Relaxed crystal structures

Cr4AlGeC2 (P-6m2), relaxed in r2SCAN:
{"group": "P-6m2", "cell": {"a": 2.905, "c": 12.43}, "sites": [["Cr", "2g", 0, 0, 0.3422], ["Cr", "2h", "1/3", "2/3", 0.1684], ["Al", "1a", 0, 0, 0], ["Ge", "1d", "1/3", "2/3", 0.5], ["C", "2i", "2/3", "1/3", 0.2541]]}
